Relaxed structures from a DFT study of Pd on Ru's site at the coherent twin boundary on (10-11) in Ru (P63/mmc)

They can include metastable forms and reference structures, such as a clean host or a free molecule. Learned potentials proposed many of the starting structures, and made any amorphous part.

A guest at one site (PdRu251), relaxed in r2SCAN:
252
Lattice="0 -9.7272 0 9.465 4.8636 0 0 0 37.0777" pbc="T T T"
Ru -0.001 -4.646 0.802
Ru 2.705 -4.646 0.802
Ru 5.408 -4.648 0.801
Ru 8.113 -4.647 0.802
Ru 1.352 0.216 0.801
Ru 4.056 0.217 0.802
Ru 6.761 0.216 0.801
Ru 0 -7.265 1.142
Ru 2.705 -7.265 1.142
Ru 1.352 -2.403 1.143
Ru 4.057 -2.404 1.144
Ru 6.759 -2.402 1.143
Ru 5.41 2.461 1.143
Ru 8.112 2.46 1.144
Ru 1.352 -5.773 2.845
Ru 0 -0.908 2.849
Ru 2.705 -0.908 2.849
Ru 4.058 -5.77 2.852
Ru 6.761 -5.77 2.85
Ru 5.409 -0.907 2.85
Ru 8.111 -0.906 2.852
Ru 1.352 -8.389 3.197
Ru 0 -3.531 3.195
Ru 2.704 -3.531 3.195
Ru 5.411 -3.526 3.194
Ru 8.113 -3.53 3.197
Ru 4.057 1.333 3.197
Ru 6.758 1.338 3.194
Ru -0.001 -6.909 4.914
Ru 2.705 -6.909 4.914
Ru 5.408 -6.911 4.917
Ru 1.352 -2.042 4.916
Ru 4.058 -2.041 4.92
Ru 6.761 -2.047 4.917
Ru 8.111 2.823 4.92
Ru 1.352 -4.657 5.237
Ru 4.047 -4.667 5.245
Ru 6.759 -4.66 5.238
Ru 9.462 -4.66 5.233
Ru 2.707 0.203 5.233
Ru 5.41 0.203 5.238
Ru 8.122 0.196 5.245
Ru 1.352 -8.059 6.901
Ru -0.001 -3.164 6.936
Ru 2.705 -3.164 6.936
Ru 5.41 -3.174 6.941
Ru 8.119 -3.171 6.938
Ru 4.05 1.693 6.938
Ru 6.76 1.69 6.941
Ru 5.407 -5.751 7.329
Ru 2.718 -5.737 7.301
Ru 1.352 -0.881 7.336
Ru 4.061 -0.893 7.328
Ru 6.762 -0.887 7.329
Ru 9.451 -0.873 7.301
Ru 8.108 3.971 7.328
Pd 1.352 -6.934 9.217
Ru 4.055 -6.946 9.217
Ru 9.462 -4.361 9.217
Ru 1.352 -4.289 9.217
Ru 4.057 -4.322 9.217
Ru 6.761 -4.322 9.217
Ru 2.712 -2.084 9.217
Ru 5.418 -2.079 9.217
Ru 8.114 -2.082 9.217
Ru 2.707 0.502 9.217
Ru 5.408 0.542 9.217
Ru 8.112 0.542 9.217
Ru 6.751 2.785 9.217
Ru 9.457 2.78 9.217
Ru 5.407 -5.751 11.104
Ru 2.718 -5.737 11.133
Ru 1.352 -0.881 11.098
Ru 4.061 -0.893 11.106
Ru 6.762 -0.887 11.104
Ru 9.451 -0.873 11.133
Ru 8.108 3.971 11.106
Ru 1.352 -8.059 11.533
Ru -0.001 -3.164 11.497
Ru 2.705 -3.164 11.497
Ru 5.41 -3.174 11.493
Ru 8.119 -3.171 11.496
Ru 4.05 1.693 11.496
Ru 6.76 1.69 11.493
Ru 1.352 -4.657 13.196
Ru 4.047 -4.667 13.189
Ru 6.759 -4.66 13.196
Ru 9.462 -4.66 13.201
Ru 2.707 0.203 13.201
Ru 5.41 0.203 13.196
Ru 8.122 0.196 13.189
Ru -0.001 -6.909 13.519
Ru 2.705 -6.909 13.519
Ru 5.408 -6.911 13.516
Ru 1.352 -2.042 13.517
Ru 4.058 -2.041 13.513
Ru 6.761 -2.047 13.516
Ru 8.111 2.823 13.513
Ru 1.352 -8.389 15.237
Ru 0 -3.531 15.238
Ru 2.704 -3.531 15.238
Ru 5.411 -3.526 15.24
Ru 8.113 -3.53 15.236
Ru 4.057 1.333 15.236
Ru 6.758 1.338 15.24
Ru 1.352 -5.773 15.588
Ru 4.058 -5.77 15.581
Ru 6.761 -5.77 15.583
Ru 0 -0.908 15.584
Ru 2.705 -0.908 15.584
Ru 5.409 -0.907 15.583
Ru 8.111 -0.906 15.581
Ru 0 -7.265 17.291
Ru 2.705 -7.265 17.291
Ru 1.352 -2.403 17.29
Ru 4.057 -2.404 17.289
Ru 6.759 -2.402 17.29
Ru 5.41 2.461 17.29
Ru 8.112 2.46 17.289
Ru -0.001 -4.646 17.631
Ru 2.705 -4.646 17.631
Ru 5.408 -4.648 17.633
Ru 8.113 -4.647 17.632
Ru 1.352 0.216 17.632
Ru 4.056 0.217 17.632
Ru 6.761 0.216 17.633
Ru 1.352 -6.137 19.344
Ru 4.056 -6.137 19.345
Ru 6.761 -6.137 19.345
Ru 0 -1.274 19.346
Ru 2.704 -1.274 19.346
Ru 5.409 -1.273 19.345
Ru 8.113 -1.274 19.345
Ru 0 -8.382 19.686
Ru 1.352 -3.518 19.685
Ru 4.057 -3.518 19.685
Ru 6.761 -3.518 19.686
Ru 2.704 1.345 19.686
Ru 5.409 1.346 19.686
Ru 8.113 1.346 19.685
Ru 0 -5.012 21.393
Ru 2.704 -5.012 21.393
Ru 5.409 -5.013 21.393
Ru 8.112 -5.013 21.392
Ru 1.352 -0.15 21.393
Ru 4.057 -0.149 21.392
Ru 6.761 -0.15 21.393
Ru 1.352 -7.255 21.739
Ru 4.056 -7.255 21.739
Ru 0 -2.391 21.74
Ru 2.704 -2.391 21.74
Ru 5.409 -2.392 21.739
Ru 8.113 -2.392 21.739
Ru 6.76 2.472 21.739
Ru 0 -8.741 23.46
Ru 1.352 -3.878 23.459
Ru 4.057 -3.877 23.46
Ru 6.761 -3.877 23.46
Ru 2.704 0.986 23.46
Ru 5.408 0.986 23.46
Ru 8.113 0.986 23.46
Ru 0 -6.124 23.78
Ru 2.704 -6.124 23.78
Ru 5.409 -6.124 23.78
Ru 1.352 -1.261 23.78
Ru 4.056 -1.26 23.78
Ru 6.76 -1.26 23.78
Ru 8.113 3.604 23.78
Ru 1.352 -7.614 25.479
Ru 4.057 -7.614 25.479
Ru 5.408 -2.75 25.479
Ru 8.113 -2.75 25.479
Ru 0 -2.75 25.48
Ru 2.704 -2.75 25.48
Ru 6.761 2.113 25.479
Ru 1.352 -5.036 25.869
Ru 4.056 -5.036 25.87
Ru 6.76 -5.036 25.869
Ru 0 -0.172 25.87
Ru 2.704 -0.172 25.87
Ru 5.409 -0.172 25.869
Ru 8.113 -0.172 25.87
Ru 1.352 -8.705 27.756
Ru 0 -6.465 27.756
Ru 2.704 -6.465 27.756
Ru 5.408 -6.465 27.756
Ru 0 -3.842 27.756
Ru 2.704 -3.842 27.756
Ru 5.409 -3.842 27.756
Ru 8.113 -3.842 27.756
Ru 1.352 -1.602 27.756
Ru 4.056 -1.602 27.756
Ru 6.761 -1.602 27.756
Ru 4.056 1.022 27.756
Ru 6.76 1.022 27.756
Ru 8.113 3.262 27.756
Ru 1.352 -5.036 29.642
Ru 4.056 -5.036 29.642
Ru 6.76 -5.036 29.642
Ru 0 -0.172 29.641
Ru 2.704 -0.172 29.641
Ru 5.409 -0.172 29.642
Ru 8.113 -0.172 29.642
Ru 1.352 -7.614 30.032
Ru 4.057 -7.614 30.032
Ru 5.408 -2.75 30.032
Ru 8.113 -2.75 30.032
Ru 0 -2.75 30.032
Ru 2.704 -2.75 30.032
Ru 6.761 2.113 30.032
Ru 0 -6.124 31.731
Ru 2.704 -6.124 31.731
Ru 5.409 -6.124 31.731
Ru 1.352 -1.261 31.731
Ru 4.056 -1.26 31.731
Ru 6.76 -1.26 31.731
Ru 8.113 3.604 31.731
Ru 0 -8.741 32.051
Ru 1.352 -3.878 32.052
Ru 4.057 -3.877 32.051
Ru 6.761 -3.877 32.051
Ru 2.704 0.986 32.051
Ru 5.408 0.986 32.051
Ru 8.113 0.986 32.051
Ru 1.352 -7.255 33.772
Ru 4.056 -7.255 33.772
Ru 0 -2.391 33.771
Ru 2.704 -2.391 33.771
Ru 5.409 -2.392 33.772
Ru 8.113 -2.392 33.772
Ru 6.76 2.472 33.772
Ru 0 -5.012 34.118
Ru 2.704 -5.012 34.118
Ru 5.409 -5.013 34.118
Ru 8.112 -5.013 34.119
Ru 1.352 -0.15 34.119
Ru 4.057 -0.149 34.119
Ru 6.761 -0.15 34.118
Ru 0 -8.382 35.825
Ru 1.352 -3.518 35.826
Ru 4.057 -3.518 35.826
Ru 6.761 -3.518 35.825
Ru 2.704 1.345 35.825
Ru 5.409 1.346 35.825
Ru 8.113 1.346 35.826
Ru 1.352 -6.137 36.167
Ru 4.056 -6.137 36.166
Ru 6.761 -6.137 36.166
Ru 0 -1.274 36.165
Ru 2.704 -1.274 36.165
Ru 5.409 -1.273 36.166
Ru 8.113 -1.274 36.166

A guest at one site (PdRu251), relaxed in r2SCAN:
252
Lattice="0 -9.7272 0 9.465 4.8636 0 0 0 37.0777" pbc="T T T"
Ru 0 -4.648 0.802
Ru 2.704 -4.648 0.803
Ru 5.408 -4.648 0.802
Ru 8.112 -4.647 0.801
Ru 1.352 0.217 0.801
Ru 4.057 0.217 0.801
Ru 6.761 0.216 0.801
Ru -0.001 -7.266 1.143
Ru 2.704 -7.265 1.143
Ru 1.353 -2.404 1.142
Ru 4.056 -2.404 1.142
Ru 6.761 -2.403 1.142
Ru 5.409 2.461 1.143
Ru 8.113 2.461 1.142
Ru 1.351 -5.775 2.848
Ru 4.058 -5.775 2.848
Ru 6.762 -5.771 2.847
Ru 0 -0.91 2.85
Ru 5.409 -0.91 2.85
Ru 8.112 -0.908 2.847
Ru 2.704 -0.905 2.851
Ru 1.351 -8.396 3.194
Ru 0 -3.531 3.195
Ru 2.704 -3.526 3.199
Ru 5.409 -3.531 3.195
Ru 8.115 -3.528 3.196
Ru 4.057 1.331 3.194
Ru 6.759 1.335 3.196
Ru 0.004 -6.911 4.925
Ru 2.704 -6.905 4.915
Ru 5.404 -6.911 4.925
Ru 1.348 -2.042 4.913
Ru 4.061 -2.042 4.913
Ru 6.761 -2.043 4.915
Ru 8.112 2.821 4.915
Ru 1.351 -4.661 5.234
Ru 4.057 -4.661 5.234
Ru 6.76 -4.66 5.237
Ru 9.461 -4.662 5.234
Ru 2.704 0.202 5.239
Ru 5.412 0.201 5.234
Ru 8.114 0.203 5.237
Ru 1.343 -8.031 6.928
Ru 2.704 -3.181 6.937
Ru 5.41 -3.17 6.936
Ru 8.114 -3.171 6.942
Ru 4.066 1.696 6.928
Ru 6.76 1.692 6.942
Ru 9.464 1.693 6.936
Ru 2.704 -5.754 7.324
Ru 5.411 -5.743 7.332
Ru 1.349 -0.918 7.304
Ru 4.059 -0.918 7.304
Ru 6.761 -0.886 7.325
Ru 9.462 -0.879 7.332
Ru 8.113 3.977 7.325
Ru 1.347 -6.92 9.217
Ru 4.061 -6.92 9.217
Ru 1.359 -4.317 9.217
Ru 4.05 -4.317 9.217
Ru 6.777 -4.309 9.217
Ru 9.433 -4.309 9.217
Ru 0 -2.074 9.217
Ru 2.704 -2.081 9.217
Ru 5.409 -2.074 9.217
Ru 8.109 -2.067 9.217
Pd 2.704 0.547 9.217
Ru 5.441 0.555 9.217
Ru 8.097 0.554 9.217
Ru 6.765 2.797 9.217
Ru 2.704 -5.754 11.109
Ru 5.411 -5.743 11.102
Ru 1.349 -0.918 11.129
Ru 4.059 -0.918 11.129
Ru 6.761 -0.886 11.109
Ru 9.462 -0.879 11.102
Ru 8.113 3.977 11.109
Ru 1.343 -8.031 11.505
Ru 2.704 -3.181 11.497
Ru 5.41 -3.17 11.498
Ru 8.114 -3.171 11.491
Ru 4.066 1.696 11.505
Ru 6.76 1.692 11.491
Ru 9.464 1.693 11.498
Ru 1.351 -4.661 13.2
Ru 4.057 -4.661 13.2
Ru 6.76 -4.66 13.197
Ru 9.461 -4.662 13.2
Ru 2.704 0.202 13.195
Ru 5.412 0.201 13.2
Ru 8.114 0.203 13.197
Ru 0.004 -6.911 13.509
Ru 2.704 -6.905 13.518
Ru 5.404 -6.911 13.509
Ru 1.348 -2.042 13.52
Ru 4.061 -2.042 13.52
Ru 6.761 -2.043 13.519
Ru 8.112 2.821 13.519
Ru 1.351 -8.396 15.239
Ru 0 -3.531 15.238
Ru 2.704 -3.526 15.235
Ru 5.409 -3.531 15.238
Ru 8.115 -3.528 15.237
Ru 4.057 1.331 15.239
Ru 6.759 1.335 15.237
Ru 1.351 -5.775 15.585
Ru 4.058 -5.775 15.585
Ru 6.762 -5.771 15.586
Ru 0 -0.91 15.584
Ru 2.704 -0.905 15.582
Ru 5.409 -0.91 15.584
Ru 8.112 -0.908 15.586
Ru -0.001 -7.266 17.291
Ru 2.704 -7.265 17.29
Ru 1.353 -2.404 17.292
Ru 4.056 -2.404 17.292
Ru 6.761 -2.403 17.292
Ru 5.409 2.461 17.291
Ru 8.113 2.461 17.292
Ru 0 -4.648 17.632
Ru 2.704 -4.648 17.63
Ru 5.408 -4.648 17.632
Ru 8.112 -4.647 17.633
Ru 1.352 0.217 17.633
Ru 4.057 0.217 17.633
Ru 6.761 0.216 17.633
Ru 1.352 -6.138 19.345
Ru 4.056 -6.138 19.345
Ru 6.761 -6.138 19.346
Ru 0 -1.274 19.345
Ru 2.704 -1.274 19.345
Ru 5.409 -1.274 19.345
Ru 8.113 -1.274 19.346
Ru 0 -8.382 19.686
Ru 1.352 -3.519 19.686
Ru 4.056 -3.519 19.686
Ru 6.761 -3.519 19.686
Ru 2.704 1.345 19.685
Ru 5.408 1.345 19.686
Ru 8.112 1.345 19.686
Ru 0 -5.013 21.393
Ru 2.704 -5.013 21.393
Ru 5.409 -5.013 21.393
Ru 8.113 -5.013 21.393
Ru 1.352 -0.15 21.393
Ru 4.057 -0.15 21.393
Ru 6.76 -0.15 21.393
Ru 1.353 -7.256 21.74
Ru 4.056 -7.256 21.74
Ru 0 -2.392 21.739
Ru 2.704 -2.392 21.739
Ru 5.409 -2.392 21.739
Ru 8.113 -2.392 21.74
Ru 6.761 2.472 21.74
Ru 0 -8.741 23.46
Ru 1.352 -3.878 23.46
Ru 4.056 -3.878 23.46
Ru 6.761 -3.878 23.46
Ru 2.704 0.986 23.46
Ru 5.409 0.986 23.46
Ru 8.113 0.986 23.46
Ru 0 -6.124 23.78
Ru 2.704 -6.124 23.78
Ru 5.409 -6.124 23.78
Ru 1.352 -1.26 23.78
Ru 4.056 -1.26 23.78
Ru 6.761 -1.26 23.78
Ru 8.113 3.603 23.78
Ru 1.352 -7.614 25.479
Ru 4.056 -7.614 25.479
Ru 0 -2.75 25.479
Ru 2.704 -2.751 25.479
Ru 5.409 -2.75 25.479
Ru 8.113 -2.75 25.479
Ru 6.761 2.113 25.479
Ru 1.352 -5.036 25.869
Ru 4.057 -5.036 25.869
Ru 6.761 -5.036 25.869
Ru 0 -0.172 25.869
Ru 2.704 -0.172 25.869
Ru 5.409 -0.172 25.869
Ru 8.113 -0.172 25.869
Ru 1.352 -8.705 27.756
Ru 0 -6.465 27.756
Ru 2.704 -6.466 27.756
Ru 5.409 -6.465 27.756
Ru 0 -3.842 27.756
Ru 2.704 -3.842 27.756
Ru 5.409 -3.842 27.756
Ru 8.113 -3.842 27.756
Ru 1.352 -1.602 27.756
Ru 4.056 -1.602 27.756
Ru 6.761 -1.602 27.756
Ru 4.056 1.022 27.756
Ru 6.761 1.022 27.756
Ru 8.113 3.262 27.756
Ru 1.352 -5.036 29.642
Ru 4.057 -5.036 29.642
Ru 6.761 -5.036 29.642
Ru 0 -0.172 29.642
Ru 2.704 -0.172 29.642
Ru 5.409 -0.172 29.642
Ru 8.113 -0.172 29.642
Ru 1.352 -7.614 30.032
Ru 4.056 -7.614 30.032
Ru 0 -2.75 30.032
Ru 2.704 -2.751 30.032
Ru 5.409 -2.75 30.032
Ru 8.113 -2.75 30.032
Ru 6.761 2.113 30.032
Ru 0 -6.124 31.731
Ru 2.704 -6.124 31.731
Ru 5.409 -6.124 31.731
Ru 1.352 -1.26 31.731
Ru 4.056 -1.26 31.731
Ru 6.761 -1.26 31.731
Ru 8.113 3.603 31.731
Ru 0 -8.741 32.051
Ru 1.352 -3.878 32.052
Ru 4.056 -3.878 32.052
Ru 6.761 -3.878 32.051
Ru 2.704 0.986 32.051
Ru 5.409 0.986 32.051
Ru 8.113 0.986 32.051
Ru 1.353 -7.256 33.771
Ru 4.056 -7.256 33.771
Ru 0 -2.392 33.772
Ru 2.704 -2.392 33.772
Ru 5.409 -2.392 33.772
Ru 8.113 -2.392 33.772
Ru 6.761 2.472 33.772
Ru 0 -5.013 34.119
Ru 2.704 -5.013 34.119
Ru 5.409 -5.013 34.119
Ru 8.113 -5.013 34.118
Ru 1.352 -0.15 34.118
Ru 4.057 -0.15 34.118
Ru 6.76 -0.15 34.118
Ru 0 -8.382 35.825
Ru 1.352 -3.519 35.825
Ru 4.056 -3.519 35.825
Ru 6.761 -3.519 35.825
Ru 2.704 1.345 35.826
Ru 5.408 1.345 35.825
Ru 8.112 1.345 35.825
Ru 1.352 -6.138 36.166
Ru 4.056 -6.138 36.166
Ru 6.761 -6.138 36.166
Ru 0 -1.274 36.166
Ru 2.704 -1.274 36.166
Ru 5.409 -1.274 36.166
Ru 8.113 -1.274 36.166

A guest at one site (PdRu251), relaxed in r2SCAN:
252
Lattice="0 -9.7272 0 9.465 4.8636 0 0 0 37.0777" pbc="T T T"
Ru -0.001 -4.646 0.803
Ru 2.704 -4.647 0.799
Ru 5.409 -4.646 0.803
Ru 8.112 -4.646 0.802
Ru 1.352 0.216 0.801
Ru 4.056 0.216 0.801
Ru 6.761 0.217 0.802
Ru 2.704 -7.262 1.144
Ru 1.352 -2.404 1.141
Ru 4.057 -2.404 1.141
Ru 6.762 -2.401 1.14
Ru 9.464 -2.403 1.143
Ru 5.41 2.461 1.143
Ru 8.112 2.463 1.14
Ru 1.351 -5.775 2.845
Ru 4.057 -5.775 2.845
Ru 2.704 -0.905 2.845
Ru 6.762 -5.772 2.85
Ru 5.41 -0.906 2.851
Ru 8.111 -0.908 2.85
Ru 9.463 3.958 2.851
Ru 1.35 -8.394 3.193
Ru 0.006 -3.535 3.201
Ru 2.704 -3.526 3.198
Ru 5.403 -3.535 3.201
Ru 8.113 -3.527 3.197
Ru 4.058 1.333 3.193
Ru 6.761 1.337 3.197
Ru 0.001 -6.906 4.924
Ru 2.704 -6.925 4.899
Ru 5.407 -6.906 4.924
Ru 1.35 -2.039 4.917
Ru 4.059 -2.039 4.917
Ru 6.761 -2.043 4.919
Ru 8.112 2.821 4.919
Ru 1.348 -4.653 5.219
Ru 4.06 -4.653 5.219
Ru 6.761 -4.66 5.237
Ru 9.462 -4.663 5.243
Ru 2.704 0.203 5.236
Ru 5.412 0.201 5.243
Ru 8.112 0.203 5.237
Ru 1.351 -8.055 6.931
Ru 0.005 -3.173 6.939
Ru 5.404 -3.173 6.939
Ru 8.108 -3.171 6.94
Ru 2.704 -3.113 6.928
Ru 4.057 1.672 6.931
Ru 6.765 1.692 6.94
Pd 2.704 -5.713 7.319
Ru 5.429 -5.749 7.338
Ru 1.351 -0.882 7.33
Ru 4.057 -0.882 7.33
Ru 6.772 -0.885 7.331
Ru 9.444 -0.886 7.338
Ru 8.101 3.978 7.331
Ru 0 -9.184 9.221
Ru 1.354 -6.947 9.217
Ru 4.054 -6.947 9.217
Ru 6.758 -4.319 9.226
Ru 2.704 -2.083 9.219
Ru 5.415 -2.07 9.218
Ru 8.112 -2.081 9.219
Ru 2.704 0.546 9.229
Ru 5.409 0.543 9.221
Ru 8.115 0.545 9.226
Ru 6.762 2.783 9.219
Ru 9.459 2.793 9.218
Ru 1.333 -4.301 9.274
Ru 4.076 -4.301 9.274
Ru 0.001 -5.756 11.109
Ru 5.408 -5.756 11.109
Ru 2.704 -5.746 11.103
Ru 1.348 -0.887 11.104
Ru 4.061 -0.887 11.104
Ru 6.756 -0.887 11.108
Ru 8.118 3.977 11.108
Ru 1.35 -8.037 11.493
Ru 0.003 -3.179 11.487
Ru 2.704 -3.172 11.498
Ru 5.405 -3.179 11.487
Ru 8.112 -3.17 11.498
Ru 4.059 1.69 11.493
Ru 6.761 1.693 11.498
Ru 0 -9.528 13.196
Ru 1.351 -4.665 13.197
Ru 4.057 -4.665 13.197
Ru 6.758 -4.66 13.195
Ru 2.704 0.204 13.193
Ru 5.409 0.199 13.196
Ru 8.116 0.203 13.195
Ru 0 -6.911 13.516
Ru 2.704 -6.909 13.513
Ru 5.409 -6.911 13.516
Ru 1.351 -2.045 13.518
Ru 4.058 -2.045 13.518
Ru 6.762 -2.042 13.519
Ru 8.111 2.821 13.519
Ru 1.352 -8.395 15.236
Ru 0 -3.531 15.236
Ru 2.704 -3.53 15.236
Ru 5.409 -3.531 15.236
Ru 8.113 -3.531 15.237
Ru 4.056 1.333 15.236
Ru 6.76 1.332 15.237
Ru 1.353 -5.773 15.584
Ru 4.056 -5.773 15.584
Ru 6.761 -5.773 15.583
Ru 0.001 -0.91 15.582
Ru 2.704 -0.909 15.581
Ru 5.408 -0.91 15.582
Ru 8.113 -0.91 15.583
Ru 0 -7.268 17.29
Ru 2.704 -7.267 17.289
Ru 1.352 -2.404 17.289
Ru 4.056 -2.404 17.289
Ru 6.761 -2.404 17.29
Ru 5.408 2.459 17.29
Ru 8.113 2.46 17.29
Ru 0 -4.649 17.63
Ru 2.704 -4.649 17.63
Ru 5.409 -4.649 17.63
Ru 8.112 -4.648 17.631
Ru 1.353 0.215 17.631
Ru 4.056 0.215 17.631
Ru 6.761 0.215 17.631
Ru 1.352 -6.139 19.344
Ru 4.057 -6.139 19.344
Ru 6.761 -6.139 19.344
Ru 0 -1.275 19.344
Ru 2.704 -1.274 19.344
Ru 5.409 -1.275 19.344
Ru 8.113 -1.275 19.344
Ru 0 -8.383 19.685
Ru 1.352 -3.519 19.685
Ru 4.056 -3.519 19.685
Ru 6.761 -3.52 19.685
Ru 2.704 1.344 19.684
Ru 5.409 1.344 19.685
Ru 8.113 1.344 19.685
Ru 0 -5.014 21.392
Ru 2.704 -5.014 21.392
Ru 5.409 -5.014 21.392
Ru 8.113 -5.014 21.392
Ru 1.352 -0.151 21.391
Ru 4.056 -0.151 21.391
Ru 6.761 -0.151 21.392
Ru 1.352 -7.256 21.738
Ru 4.056 -7.256 21.738
Ru 0 -2.393 21.738
Ru 2.704 -2.393 21.738
Ru 5.409 -2.393 21.738
Ru 8.113 -2.393 21.738
Ru 6.76 2.471 21.738
Ru 0 -8.742 23.459
Ru 1.352 -3.878 23.459
Ru 4.056 -3.878 23.459
Ru 6.761 -3.878 23.459
Ru 2.704 0.985 23.459
Ru 5.409 0.985 23.459
Ru 8.113 0.985 23.459
Ru 0 -6.125 23.779
Ru 2.704 -6.125 23.779
Ru 5.409 -6.125 23.779
Ru 1.352 -1.261 23.78
Ru 4.056 -1.261 23.78
Ru 6.761 -1.261 23.779
Ru 8.113 3.602 23.779
Ru 1.352 -7.615 25.478
Ru 4.056 -7.615 25.478
Ru 0 -2.751 25.478
Ru 2.704 -2.751 25.478
Ru 5.408 -2.751 25.478
Ru 8.113 -2.751 25.478
Ru 6.761 2.113 25.478
Ru 1.352 -5.036 25.869
Ru 4.056 -5.036 25.869
Ru 6.761 -5.036 25.869
Ru 0 -0.173 25.869
Ru 2.704 -0.173 25.869
Ru 5.409 -0.173 25.869
Ru 8.113 -0.173 25.869
Ru 1.352 -8.706 27.755
Ru 0 -6.466 27.755
Ru 2.704 -6.466 27.755
Ru 5.408 -6.466 27.755
Ru 0 -3.842 27.755
Ru 2.704 -3.842 27.755
Ru 5.409 -3.842 27.755
Ru 8.113 -3.842 27.755
Ru 1.352 -1.602 27.755
Ru 4.057 -1.602 27.755
Ru 6.761 -1.602 27.755
Ru 4.056 1.021 27.755
Ru 6.761 1.022 27.755
Ru 8.113 3.262 27.755
Ru 1.352 -5.036 29.641
Ru 4.057 -5.036 29.641
Ru 6.761 -5.036 29.641
Ru 0 -0.172 29.641
Ru 2.704 -0.172 29.641
Ru 5.408 -0.172 29.641
Ru 8.113 -0.172 29.641
Ru 1.352 -7.614 30.031
Ru 4.056 -7.614 30.031
Ru 0 -2.75 30.032
Ru 2.704 -2.751 30.032
Ru 5.409 -2.75 30.032
Ru 8.113 -2.751 30.032
Ru 6.761 2.113 30.032
Ru 0 -6.124 31.73
Ru 2.704 -6.124 31.731
Ru 5.408 -6.124 31.73
Ru 1.352 -1.26 31.73
Ru 4.057 -1.26 31.73
Ru 6.761 -1.26 31.73
Ru 8.113 3.603 31.73
Ru 0 -8.741 32.051
Ru 1.352 -3.877 32.051
Ru 4.056 -3.877 32.051
Ru 6.76 -3.878 32.051
Ru 2.704 0.986 32.051
Ru 5.409 0.987 32.051
Ru 8.113 0.986 32.051
Ru 1.352 -7.255 33.771
Ru 4.056 -7.255 33.771
Ru 0 -2.391 33.772
Ru 2.704 -2.391 33.772
Ru 5.409 -2.391 33.772
Ru 8.113 -2.392 33.772
Ru 6.761 2.472 33.772
Ru 0 -5.013 34.118
Ru 2.704 -5.013 34.119
Ru 5.409 -5.013 34.118
Ru 8.113 -5.013 34.118
Ru 1.352 -0.15 34.117
Ru 4.056 -0.15 34.117
Ru 6.761 -0.149 34.118
Ru 0 -8.381 35.824
Ru 1.351 -3.518 35.825
Ru 4.057 -3.518 35.825
Ru 6.761 -3.518 35.824
Ru 2.704 1.344 35.825
Ru 5.409 1.346 35.824
Ru 8.112 1.345 35.824
Ru 1.352 -6.137 36.165
Ru 4.057 -6.137 36.165
Ru 6.762 -6.137 36.166
Ru 0 -1.274 36.167
Ru 2.704 -1.274 36.166
Ru 5.409 -1.274 36.167
Ru 8.112 -1.273 36.166
